Relaxed structures from a DFT study of atomic O adsorbed on Mo(110) precovered with 1.1 C6H6 per nm²

They can include metastable forms and reference structures, such as a clean host or a free molecule. Learned potentials proposed many of the starting structures, and made any amorphous part.

A slab (C12H12Mo100O), relaxed in rev-vdW-DF2 with the first 50 atoms held:
125
Lattice="13.6343 0 0 -4.5448 12.8545 0 0 0 22.5" pbc="T T F"
Mo 0 0 6
Mo 2.727 0 6
Mo 5.454 0 6
Mo 8.181 0 6
Mo 10.907 0 6
Mo -0.909 2.571 6
Mo 1.818 2.571 6
Mo 4.545 2.571 6
Mo 7.272 2.571 6
Mo 9.998 2.571 6
Mo -1.818 5.142 6
Mo 0.909 5.142 6
Mo 3.636 5.142 6
Mo 6.363 5.142 6
Mo 9.089 5.142 6
Mo -2.727 7.713 6
Mo 0 7.713 6
Mo 2.727 7.713 6
Mo 5.454 7.713 6
Mo 8.181 7.713 6
Mo -3.636 10.284 6
Mo -0.909 10.284 6
Mo 1.818 10.284 6
Mo 4.545 10.284 6
Mo 7.272 10.284 6
Mo 0.909 1.286 8.226
Mo 3.636 1.286 8.226
Mo 6.363 1.286 8.226
Mo 9.089 1.286 8.226
Mo 11.816 1.286 8.226
Mo 0 3.856 8.226
Mo 2.727 3.856 8.226
Mo 5.454 3.856 8.226
Mo 8.181 3.856 8.226
Mo 10.907 3.856 8.226
Mo -0.909 6.427 8.226
Mo 1.818 6.427 8.226
Mo 4.545 6.427 8.226
Mo 7.272 6.427 8.226
Mo 9.999 6.427 8.226
Mo -1.818 8.998 8.226
Mo 0.909 8.998 8.226
Mo 3.636 8.998 8.226
Mo 6.363 8.998 8.226
Mo 9.089 8.998 8.226
Mo -2.727 11.569 8.226
Mo 0 11.569 8.226
Mo 2.727 11.569 8.226
Mo 5.454 11.569 8.226
Mo 8.181 11.569 8.226
Mo 8.177 0.003 10.437
Mo 3.64 5.141 10.437
Mo 9.095 5.138 10.441
Mo -0.004 7.716 10.437
Mo 5.459 7.709 10.436
Mo 7.274 10.28 10.436
Mo 0.006 0.009 10.461
Mo 1.812 2.563 10.462
Mo 4.527 2.568 10.456
Mo 7.253 2.582 10.464
Mo 9.997 2.561 10.453
Mo 12.722 2.574 10.476
Mo -1.808 5.147 10.454
Mo 0.913 5.147 10.455
Mo 6.359 5.16 10.461
Mo 2.743 7.709 10.473
Mo 8.163 7.71 10.461
Mo 10.891 7.727 10.464
Mo -3.64 10.302 10.457
Mo -0.902 10.278 10.454
Mo 1.82 10.283 10.45
Mo 4.553 10.27 10.472
Mo -1.796 12.84 10.459
Mo 6.36 12.849 10.455
Mo 0.917 12.851 10.454
Mo 0.969 1.244 12.59
Mo 3.667 1.263 12.598
Mo 6.389 1.259 12.577
Mo 9.122 1.286 12.608
Mo 8.187 3.834 12.596
Mo 10.802 3.931 12.594
Mo -0.898 6.397 12.608
Mo 1.739 6.443 12.601
Mo 7.309 6.401 12.573
Mo 10.021 6.43 12.597
Mo -1.784 8.983 12.578
Mo 0.912 8.992 12.605
Mo 3.613 9.017 12.582
Mo -2.694 11.548 12.598
Mo 0.018 11.557 12.603
Mo 2.734 11.569 12.605
Mo 5.415 11.642 12.601
Mo 11.807 1.329 12.651
Mo 5.489 3.846 12.742
Mo -0.043 3.853 12.651
Mo 2.746 3.863 12.655
Mo 4.538 6.406 12.666
Mo 6.382 9.014 12.664
Mo 9.11 8.968 12.743
Mo 8.181 11.552 12.656
O -0.363 2.186 13.817
C 2.885 5.556 14.6
C 6.642 10.877 14.598
C 3.915 3.318 14.839
C 9.093 10.634 14.835
C 5.236 3.921 14.934
C 2.732 4.126 14.851
C 5.335 5.366 14.896
H 1.994 6.173 14.859
C 4.174 6.201 14.858
C 7.622 8.624 14.904
C 8.954 9.19 14.936
C 6.454 9.448 14.857
H 5.767 11.518 14.856
C 7.943 11.49 14.851
H 3.826 2.272 15.158
H -3.58 11.06 15.153
H 1.806 3.735 15.279
H 6.276 5.794 15.252
H 4.195 7.181 15.338
H 7.524 7.596 15.265
H 5.532 9.11 15.335
H 8.011 12.492 15.279
H 6.039 3.353 15.409
H 9.754 8.617 15.409

A slab (C12H12Mo100O), relaxed in rev-vdW-DF2 with the first 50 atoms held:
125
Lattice="13.6343 0 0 -4.5448 12.8545 0 0 0 22.5" pbc="T T F"
Mo 0 0 6
Mo 2.727 0 6
Mo 5.454 0 6
Mo 8.181 0 6
Mo 10.907 0 6
Mo -0.909 2.571 6
Mo 1.818 2.571 6
Mo 4.545 2.571 6
Mo 7.272 2.571 6
Mo 9.998 2.571 6
Mo -1.818 5.142 6
Mo 0.909 5.142 6
Mo 3.636 5.142 6
Mo 6.363 5.142 6
Mo 9.089 5.142 6
Mo -2.727 7.713 6
Mo 0 7.713 6
Mo 2.727 7.713 6
Mo 5.454 7.713 6
Mo 8.181 7.713 6
Mo -3.636 10.284 6
Mo -0.909 10.284 6
Mo 1.818 10.284 6
Mo 4.545 10.284 6
Mo 7.272 10.284 6
Mo 0.909 1.286 8.226
Mo 3.636 1.286 8.226
Mo 6.363 1.286 8.226
Mo 9.089 1.286 8.226
Mo 11.816 1.286 8.226
Mo 0 3.856 8.226
Mo 2.727 3.856 8.226
Mo 5.454 3.856 8.226
Mo 8.181 3.856 8.226
Mo 10.907 3.856 8.226
Mo -0.909 6.427 8.226
Mo 1.818 6.427 8.226
Mo 4.545 6.427 8.226
Mo 7.272 6.427 8.226
Mo 9.999 6.427 8.226
Mo -1.818 8.998 8.226
Mo 0.909 8.998 8.226
Mo 3.636 8.998 8.226
Mo 6.363 8.998 8.226
Mo 9.089 8.998 8.226
Mo -2.727 11.569 8.226
Mo 0 11.569 8.226
Mo 2.727 11.569 8.226
Mo 5.454 11.569 8.226
Mo 8.181 11.569 8.226
Mo 0.01 0.007 10.448
Mo 8.171 0.008 10.444
Mo 4.547 2.565 10.44
Mo 10.003 2.562 10.446
Mo -1.812 5.14 10.45
Mo 0.906 5.142 10.448
Mo 0.01 7.701 10.439
Mo 5.456 7.698 10.441
Mo 7.281 10.278 10.441
Mo -1.827 12.842 10.439
Mo 5.443 -0.001 10.473
Mo 1.824 2.562 10.47
Mo 7.268 2.584 10.451
Mo 12.721 2.568 10.456
Mo 3.648 5.131 10.47
Mo 6.383 5.146 10.451
Mo 9.102 5.13 10.464
Mo 2.722 7.713 10.463
Mo 8.168 7.707 10.46
Mo 10.899 7.723 10.471
Mo -3.638 10.299 10.454
Mo -0.893 10.275 10.47
Mo 1.826 10.283 10.47
Mo 4.558 10.286 10.468
Mo 6.374 12.84 10.459
Mo 0.891 1.292 12.574
Mo 9.123 1.26 12.579
Mo 11.809 1.293 12.586
Mo 8.225 3.832 12.584
Mo 0.003 3.869 12.601
Mo 2.677 3.897 12.612
Mo 10.929 3.857 12.612
Mo -0.872 6.431 12.603
Mo 1.814 6.438 12.602
Mo 4.562 6.421 12.579
Mo 7.296 6.402 12.577
Mo 10.041 6.394 12.584
Mo 3.716 8.918 12.572
Mo -1.789 8.969 12.562
Mo -2.715 11.551 12.582
Mo -0.044 11.592 12.612
Mo 5.398 11.592 12.61
Mo 3.64 1.276 12.675
Mo 6.419 1.288 12.703
Mo 5.455 3.84 12.688
Mo 0.936 8.988 12.685
Mo 6.4 8.997 12.684
Mo 9.126 8.967 12.744
Mo 2.746 11.516 12.653
Mo 8.188 11.552 12.674
O 1.307 10.644 13.837
C 3.888 3.088 14.607
C 6.594 10.76 14.611
C 4.858 0.823 14.881
C 6.196 1.386 14.906
C 3.701 1.66 14.868
C 6.336 2.833 14.851
H 3.014 3.73 14.868
C 5.19 3.693 14.875
C 7.617 8.524 14.892
C 8.939 9.119 14.936
C 6.437 9.332 14.879
C 9.05 10.566 14.855
H 5.705 11.384 14.865
C 7.883 11.402 14.86
H 7.298 3.247 15.178
H 7.531 7.483 15.224
H -3.635 11.005 15.188
H 0.203 12.644 15.223
H 2.771 1.308 15.318
H 5.254 4.675 15.348
H 5.515 8.958 15.326
H 7.922 12.388 15.326
H 6.995 0.805 15.372
H 9.752 8.553 15.394

A slab (C12H12Mo100O), relaxed in rev-vdW-DF2 with the first 50 atoms held:
125
Lattice="13.6343 0 0 -4.5448 12.8545 0 0 0 22.5" pbc="T T F"
Mo 0 0 6
Mo 2.727 0 6
Mo 5.454 0 6
Mo 8.181 0 6
Mo 10.907 0 6
Mo -0.909 2.571 6
Mo 1.818 2.571 6
Mo 4.545 2.571 6
Mo 7.272 2.571 6
Mo 9.998 2.571 6
Mo -1.818 5.142 6
Mo 0.909 5.142 6
Mo 3.636 5.142 6
Mo 6.363 5.142 6
Mo 9.089 5.142 6
Mo -2.727 7.713 6
Mo 0 7.713 6
Mo 2.727 7.713 6
Mo 5.454 7.713 6
Mo 8.181 7.713 6
Mo -3.636 10.284 6
Mo -0.909 10.284 6
Mo 1.818 10.284 6
Mo 4.545 10.284 6
Mo 7.272 10.284 6
Mo 0.909 1.286 8.226
Mo 3.636 1.286 8.226
Mo 6.363 1.286 8.226
Mo 9.089 1.286 8.226
Mo 11.816 1.286 8.226
Mo 0 3.856 8.226
Mo 2.727 3.856 8.226
Mo 5.454 3.856 8.226
Mo 8.181 3.856 8.226
Mo 10.907 3.856 8.226
Mo -0.909 6.427 8.226
Mo 1.818 6.427 8.226
Mo 4.545 6.427 8.226
Mo 7.272 6.427 8.226
Mo 9.999 6.427 8.226
Mo -1.818 8.998 8.226
Mo 0.909 8.998 8.226
Mo 3.636 8.998 8.226
Mo 6.363 8.998 8.226
Mo 9.089 8.998 8.226
Mo -2.727 11.569 8.226
Mo 0 11.569 8.226
Mo 2.727 11.569 8.226
Mo 5.454 11.569 8.226
Mo 8.181 11.569 8.226
Mo 10.892 0.002 10.437
Mo 4.545 2.564 10.439
Mo 6.36 5.144 10.431
Mo 0.898 5.152 10.434
Mo 2.72 7.719 10.448
Mo 8.176 7.718 10.44
Mo -3.628 10.293 10.443
Mo 1.823 10.286 10.447
Mo -1.814 12.838 10.435
Mo 5.439 0.001 10.454
Mo 8.158 0.013 10.461
Mo 13.624 0.004 10.479
Mo -0.908 2.572 10.474
Mo 1.823 2.568 10.48
Mo 7.263 2.591 10.459
Mo 10.002 2.56 10.459
Mo -1.808 5.141 10.455
Mo 3.639 5.142 10.476
Mo 9.077 5.144 10.47
Mo -0.002 7.714 10.454
Mo 5.458 7.696 10.459
Mo 10.898 7.72 10.468
Mo -0.9 10.278 10.468
Mo 4.562 10.274 10.457
Mo 7.29 10.29 10.459
Mo 0.959 1.23 12.607
Mo 9.134 1.276 12.59
Mo 8.188 3.833 12.591
Mo 2.677 3.923 12.589
Mo 10.821 3.921 12.596
Mo -0.907 6.414 12.603
Mo 1.784 6.422 12.599
Mo 10.03 6.404 12.613
Mo 4.504 6.468 12.578
Mo -1.807 8.997 12.585
Mo 0.909 8.985 12.608
Mo 3.602 9.011 12.585
Mo -2.719 11.563 12.57
Mo 0.026 11.553 12.584
Mo 2.739 11.551 12.584
Mo 5.451 11.614 12.58
Mo 8.153 11.575 12.57
Mo 3.65 1.285 12.683
Mo 6.386 1.263 12.739
Mo 11.812 1.322 12.678
Mo -0.021 3.849 12.672
Mo 5.454 3.84 12.664
Mo 7.253 6.45 12.662
Mo 6.328 9.034 12.73
Mo 9.079 8.995 12.687
O -0.376 2.199 13.837
C 3.891 3.105 14.594
C 8.837 7.213 14.612
C 6.343 2.866 14.833
H 3.016 3.747 14.849
C 5.192 3.724 14.848
C 6.383 7.437 14.85
C 4.872 0.85 14.887
C 6.207 1.419 14.924
C 3.706 1.679 14.87
C 7.536 6.587 14.854
H 9.715 6.581 14.879
C 9.008 8.639 14.88
C 6.508 8.883 14.922
C 7.839 9.462 14.883
H 7.303 3.28 15.168
H 5.424 7.019 15.182
H 7.937 10.5 15.218
H 0.221 12.671 15.235
H 2.785 1.332 15.342
H 5.242 4.7 15.335
H 7.491 5.606 15.331
H 9.93 9.003 15.335
H 7.006 0.849 15.403
H 5.704 9.456 15.388

A slab (C12H12Mo100O), relaxed in rev-vdW-DF2 with the first 50 atoms held:
125
Lattice="13.6343 0 0 -4.5448 12.8545 0 0 0 22.5" pbc="T T F"
Mo 0 0 6
Mo 2.727 0 6
Mo 5.454 0 6
Mo 8.181 0 6
Mo 10.907 0 6
Mo -0.909 2.571 6
Mo 1.818 2.571 6
Mo 4.545 2.571 6
Mo 7.272 2.571 6
Mo 9.998 2.571 6
Mo -1.818 5.142 6
Mo 0.909 5.142 6
Mo 3.636 5.142 6
Mo 6.363 5.142 6
Mo 9.089 5.142 6
Mo -2.727 7.713 6
Mo 0 7.713 6
Mo 2.727 7.713 6
Mo 5.454 7.713 6
Mo 8.181 7.713 6
Mo -3.636 10.284 6
Mo -0.909 10.284 6
Mo 1.818 10.284 6
Mo 4.545 10.284 6
Mo 7.272 10.284 6
Mo 0.909 1.286 8.226
Mo 3.636 1.286 8.226
Mo 6.363 1.286 8.226
Mo 9.089 1.286 8.226
Mo 11.816 1.286 8.226
Mo 0 3.856 8.226
Mo 2.727 3.856 8.226
Mo 5.454 3.856 8.226
Mo 8.181 3.856 8.226
Mo 10.907 3.856 8.226
Mo -0.909 6.427 8.226
Mo 1.818 6.427 8.226
Mo 4.545 6.427 8.226
Mo 7.272 6.427 8.226
Mo 9.999 6.427 8.226
Mo -1.818 8.998 8.226
Mo 0.909 8.998 8.226
Mo 3.636 8.998 8.226
Mo 6.363 8.998 8.226
Mo 9.089 8.998 8.226
Mo -2.727 11.569 8.226
Mo 0 11.569 8.226
Mo 2.727 11.569 8.226
Mo 5.454 11.569 8.226
Mo 8.181 11.569 8.226
Mo 4.55 2.567 10.443
Mo 12.719 2.57 10.449
Mo 0.923 5.138 10.448
Mo 6.374 5.141 10.441
Mo 2.723 7.716 10.435
Mo -0.897 10.286 10.441
Mo 4.539 10.288 10.442
Mo -1.814 12.848 10.449
Mo 6.357 12.853 10.444
Mo 5.451 -0.001 10.458
Mo 13.632 0 10.463
Mo 1.83 2.562 10.462
Mo 7.259 2.58 10.454
Mo 9.998 2.561 10.454
Mo 3.658 5.136 10.466
Mo 9.1 5.129 10.452
Mo 11.816 5.139 10.464
Mo -0.001 7.724 10.47
Mo 5.435 7.72 10.467
Mo 8.175 7.711 10.465
Mo 10.907 7.711 10.476
Mo -3.625 10.279 10.462
Mo 1.835 10.273 10.456
Mo 7.251 10.298 10.453
Mo 3.641 12.853 10.459
Mo 4.541 6.426 12.542
Mo 0.865 1.293 12.562
Mo 6.374 1.282 12.63
Mo 9.111 1.34 12.554
Mo 11.828 1.298 12.592
Mo 0.008 3.835 12.611
Mo 2.715 3.858 12.65
Mo 8.246 3.884 12.566
Mo 10.927 3.882 12.602
Mo -0.821 6.349 12.587
Mo 1.832 6.42 12.579
Mo 7.274 6.413 12.556
Mo 0.85 8.977 12.573
Mo 6.378 8.998 12.645
Mo 9.037 9.041 12.624
Mo -0.018 11.494 12.553
Mo -2.729 11.565 12.576
Mo 2.712 11.564 12.632
Mo 8.213 11.574 12.563
Mo 3.621 1.263 12.715
Mo 5.478 3.866 12.717
Mo 10.043 6.437 12.671
Mo -1.829 8.965 12.67
Mo 3.622 8.976 12.722
Mo 5.463 11.585 12.72
O 10.379 8.08 13.843
C 5.14 1.246 14.771
C 5.988 2.432 14.787
C 3.121 2.684 14.789
C 3.969 3.87 14.783
C 5.144 8.974 14.791
C 5.98 10.167 14.797
C 3.111 10.393 14.789
C 3.948 11.586 14.775
C 3.71 1.376 14.927
C 5.398 3.739 14.934
C 3.713 9.092 14.938
C 5.378 11.47 14.933
H 5.573 0.305 15.121
H 7.017 2.323 15.142
H 2.094 2.797 15.146
H 3.527 4.807 15.133
H 5.594 8.041 15.14
H 2.08 10.494 15.14
H 3.505 12.524 15.122
H 7.008 10.065 15.153
H 3.15 0.586 15.426
H 5.962 4.527 15.433
H 3.155 8.299 15.435
H 5.93 12.266 15.432
